Relaxed structures from a DFT study of the reaction SiH2(g) + H* → SiH3* (insertion in a surface bond) at a surface Si atom on H-covered Si(001)-2×1, strained by −3.0% in its plane

They can include metastable forms and reference structures, such as a clean host or a free molecule. Learned potentials proposed many of the starting structures, and made any amorphous part.

A slab (H50Si113), relaxed in r2SCAN+rVV10 with the first 64 atoms held:
163
Lattice="14.9135 0 0 0 14.9135 0 0 0 27.5" pbc="T T F"
H 1.864 0.753 6
H 5.593 0.753 6
H 9.321 0.753 6
H 13.049 0.753 6
H 1.864 2.975 6
H 5.593 2.975 6
H 9.321 2.975 6
H 13.049 2.975 6
H 1.864 4.482 6
H 5.593 4.482 6
H 9.321 4.482 6
H 13.049 4.482 6
H 1.864 6.704 6
H 5.593 6.704 6
H 9.321 6.704 6
H 13.049 6.704 6
H 1.864 8.21 6
H 5.593 8.21 6
H 9.321 8.21 6
H 13.049 8.21 6
H 1.864 10.432 6
H 5.593 10.432 6
H 9.321 10.432 6
H 13.049 10.432 6
H 1.864 11.938 6
H 5.593 11.938 6
H 9.321 11.938 6
H 13.049 11.938 6
H 1.864 14.16 6
H 5.593 14.16 6
H 9.321 14.16 6
H 13.049 14.16 6
Si 1.864 1.864 6.993
Si 5.593 1.864 6.993
Si 9.321 1.864 6.993
Si 13.049 1.864 6.993
Si 1.864 5.593 6.993
Si 5.593 5.593 6.993
Si 9.321 5.593 6.993
Si 13.049 5.593 6.993
Si 1.864 9.321 6.993
Si 5.593 9.321 6.993
Si 9.321 9.321 6.993
Si 13.049 9.321 6.993
Si 1.864 13.049 6.993
Si 5.593 13.049 6.993
Si 9.321 13.049 6.993
Si 13.049 13.049 6.993
Si 0 1.864 8.38
Si 3.728 1.864 8.38
Si 7.457 1.864 8.38
Si 11.185 1.864 8.38
Si 0 5.593 8.38
Si 3.728 5.593 8.38
Si 7.457 5.593 8.38
Si 11.185 5.593 8.38
Si 0 9.321 8.38
Si 3.728 9.321 8.38
Si 7.457 9.321 8.38
Si 11.185 9.321 8.38
Si 0 13.049 8.38
Si 3.728 13.049 8.38
Si 7.457 13.049 8.38
Si 11.185 13.049 8.38
Si 3.76 0 9.768
Si 7.424 0 9.769
Si 11.216 0 9.768
Si 14.882 0 9.768
Si 3.759 3.728 9.768
Si 7.423 3.729 9.768
Si 11.221 3.726 9.763
Si 14.884 3.729 9.769
Si 3.758 7.457 9.768
Si 7.423 7.457 9.767
Si 11.218 7.457 9.765
Si 14.883 7.457 9.769
Si 3.759 11.185 9.768
Si 7.422 11.185 9.769
Si 11.217 11.186 9.765
Si 14.882 11.185 9.769
Si 1.864 0.001 11.083
Si 9.32 -0.001 11.084
Si 1.866 3.731 11.086
Si 9.326 3.719 11.072
Si 1.865 7.457 11.087
Si 9.322 7.457 11.077
Si 1.864 11.184 11.085
Si 9.322 11.189 11.077
Si 5.592 0 11.231
Si 13.049 0.001 11.229
Si 5.589 3.73 11.232
Si 13.049 3.728 11.228
Si 5.59 7.457 11.23
Si 13.049 7.457 11.228
Si 5.589 11.184 11.233
Si 13.047 11.187 11.227
Si 1.864 1.865 12.437
Si 9.32 1.864 12.437
Si 1.869 5.594 12.444
Si 9.336 5.585 12.415
Si 1.865 9.321 12.442
Si 9.323 9.323 12.427
Si 1.864 13.049 12.437
Si 9.32 13.048 12.437
Si 13.044 9.323 12.65
Si 5.591 1.865 12.656
Si 13.05 1.865 12.653
Si 5.582 5.596 12.656
Si 13.047 5.592 12.651
Si 5.579 9.318 12.658
Si 5.59 13.049 12.656
Si 13.049 13.05 12.652
Si 0.089 1.866 13.941
Si 3.637 1.867 13.943
Si 7.545 1.866 13.942
Si 11.096 1.865 13.94
Si 0.085 5.59 13.936
Si 7.557 5.572 13.902
Si 11.094 5.593 13.938
Si 0.081 9.326 13.935
Si 7.543 9.338 13.923
Si 11.091 9.322 13.939
Si 3.636 13.049 13.943
Si 7.545 13.048 13.94
Si 11.095 13.05 13.94
Si 0.088 13.05 13.94
Si 3.637 5.6 13.962
Si 3.632 9.317 13.958
Si 8.093 7.449 15.135
Si 0.665 0.001 15.205
Si 3.06 0.001 15.206
Si 8.123 0 15.205
Si 10.518 0 15.205
Si 0.664 3.73 15.206
Si 3.06 3.728 15.214
Si 8.125 3.733 15.205
Si 10.519 3.729 15.204
Si 0.638 7.459 15.199
Si 3.027 7.46 15.22
Si 10.498 7.458 15.199
Si 0.662 11.186 15.206
Si 3.058 11.187 15.213
Si 8.124 11.186 15.21
Si 10.519 11.186 15.206
H 5.895 6.426 16.164
H 6.042 8.66 16.532
H 0.085 0 16.58
H 3.638 0.001 16.582
H 7.544 -0.001 16.581
H 11.097 0 16.58
H 0.08 3.729 16.579
H 3.636 3.723 16.59
H 11.098 3.734 16.579
H 7.534 3.755 16.575
H 0.049 7.458 16.571
H 3.549 7.467 16.619
H 11.047 7.456 16.587
H 0.078 11.185 16.579
H 3.634 11.19 16.589
H 7.537 11.179 16.581
H 11.099 11.183 16.58
H 7.914 7.326 16.824
Si 6.353 7.369 17.258

A slab (H50Si113), relaxed in r2SCAN+rVV10 with the first 64 atoms held:
163
Lattice="14.9135 0 0 0 14.9135 0 0 0 27.5" pbc="T T F"
H 1.864 0.753 6
H 5.593 0.753 6
H 9.321 0.753 6
H 13.049 0.753 6
H 1.864 2.975 6
H 5.593 2.975 6
H 9.321 2.975 6
H 13.049 2.975 6
H 1.864 4.482 6
H 5.593 4.482 6
H 9.321 4.482 6
H 13.049 4.482 6
H 1.864 6.704 6
H 5.593 6.704 6
H 9.321 6.704 6
H 13.049 6.704 6
H 1.864 8.21 6
H 5.593 8.21 6
H 9.321 8.21 6
H 13.049 8.21 6
H 1.864 10.432 6
H 5.593 10.432 6
H 9.321 10.432 6
H 13.049 10.432 6
H 1.864 11.938 6
H 5.593 11.938 6
H 9.321 11.938 6
H 13.049 11.938 6
H 1.864 14.16 6
H 5.593 14.16 6
H 9.321 14.16 6
H 13.049 14.16 6
Si 1.864 1.864 6.993
Si 5.593 1.864 6.993
Si 9.321 1.864 6.993
Si 13.049 1.864 6.993
Si 1.864 5.593 6.993
Si 5.593 5.593 6.993
Si 9.321 5.593 6.993
Si 13.049 5.593 6.993
Si 1.864 9.321 6.993
Si 5.593 9.321 6.993
Si 9.321 9.321 6.993
Si 13.049 9.321 6.993
Si 1.864 13.049 6.993
Si 5.593 13.049 6.993
Si 9.321 13.049 6.993
Si 13.049 13.049 6.993
Si 0 1.864 8.38
Si 3.728 1.864 8.38
Si 7.457 1.864 8.38
Si 11.185 1.864 8.38
Si 0 5.593 8.38
Si 3.728 5.593 8.38
Si 7.457 5.593 8.38
Si 11.185 5.593 8.38
Si 0 9.321 8.38
Si 3.728 9.321 8.38
Si 7.457 9.321 8.38
Si 11.185 9.321 8.38
Si 0 13.049 8.38
Si 3.728 13.049 8.38
Si 7.457 13.049 8.38
Si 11.185 13.049 8.38
Si 3.76 0 9.767
Si 7.425 0 9.768
Si 11.217 0 9.767
Si 14.881 0 9.768
Si 3.761 3.729 9.768
Si 7.424 3.729 9.768
Si 11.217 3.728 9.766
Si 14.883 3.728 9.767
Si 3.76 7.457 9.768
Si 7.425 7.457 9.768
Si 11.216 7.457 9.768
Si 14.882 7.457 9.768
Si 3.761 11.185 9.768
Si 7.424 11.185 9.768
Si 11.217 11.186 9.766
Si 14.883 11.186 9.767
Si 1.864 0 11.082
Si 9.322 0 11.082
Si 1.865 3.728 11.082
Si 9.321 3.728 11.08
Si 1.864 7.457 11.083
Si 9.32 7.457 11.083
Si 1.865 11.185 11.082
Si 9.321 11.186 11.08
Si 5.592 0 11.228
Si 13.049 0 11.23
Si 5.593 3.73 11.232
Si 13.049 3.726 11.226
Si 5.592 7.457 11.231
Si 13.048 7.457 11.228
Si 5.593 11.183 11.232
Si 13.05 11.187 11.226
Si 1.864 1.864 12.436
Si 9.322 1.864 12.435
Si 1.864 5.592 12.436
Si 9.319 5.591 12.435
Si 1.865 9.321 12.436
Si 9.32 9.323 12.434
Si 1.864 13.049 12.436
Si 9.322 13.049 12.435
Si 13.048 5.589 12.648
Si 13.049 9.324 12.648
Si 5.592 1.864 12.652
Si 13.049 1.864 12.653
Si 5.593 5.595 12.658
Si 5.593 9.318 12.658
Si 5.592 13.049 12.652
Si 13.048 13.049 12.653
Si 0.089 1.864 13.939
Si 3.639 1.864 13.94
Si 7.546 1.864 13.936
Si 11.095 1.865 13.94
Si 0.086 5.59 13.936
Si 3.637 5.594 13.943
Si 7.548 5.595 13.944
Si 11.096 5.588 13.934
Si 0.086 9.323 13.936
Si 3.637 9.32 13.944
Si 7.55 9.319 13.942
Si 11.096 9.326 13.935
Si 0.089 13.049 13.939
Si 3.638 13.049 13.94
Si 7.546 13.05 13.937
Si 11.095 13.049 13.94
Si 0.666 0 15.204
Si 3.061 0 15.204
Si 8.122 0 15.202
Si 10.518 0 15.204
Si 0.665 3.728 15.204
Si 3.06 3.728 15.205
Si 8.121 3.726 15.204
Si 10.516 3.729 15.206
Si 0.654 7.457 15.198
Si 3.046 7.457 15.205
Si 8.129 7.457 15.217
Si 10.524 7.457 15.19
Si 0.665 11.185 15.204
Si 3.061 11.186 15.205
Si 8.121 11.187 15.203
Si 10.516 11.185 15.206
H 0.087 0 16.579
H 3.64 0 16.579
H 7.542 0 16.577
H 11.096 0 16.579
H 0.085 3.729 16.579
H 3.638 3.727 16.581
H 7.539 3.716 16.578
H 11.095 3.732 16.581
H 0.074 7.456 16.573
H 3.603 7.456 16.588
H 11.098 7.457 16.568
H 0.085 11.184 16.579
H 3.638 11.188 16.581
H 7.538 11.195 16.577
H 11.096 11.183 16.581
Si 7.37 7.473 17.425
H 5.887 7.524 17.495
H 7.841 6.248 18.123
H 7.925 8.66 18.125
